Relaxed crystal structures

NaNb3O4 (P-4m2), relaxed in r2SCAN:
{"group": "P-4m2", "cell": {"a": 4.435, "c": 4.479}, "sites": [["Na", "1a", 0, 0, 0], ["Nb", "1b", 0.5, 0.5, 0], ["Nb", "2g", 0, 0.5, 0.4539], ["O", "1c", 0.5, 0.5, 0.5], ["O", "1d", 0, 0, 0.5], ["O", "2g", 0, 0.5, 0.9502]]}

NaIrO3 (Pm-3m), relaxed in r2SCAN:
{"group": "Pm-3m", "cell": {"a": 3.853}, "sites": [["Na", "1b", 0.5, 0.5, 0.5], ["Ir", "1a", 0, 0, 0], ["O", "3d", 0.5, 0, 0]]}
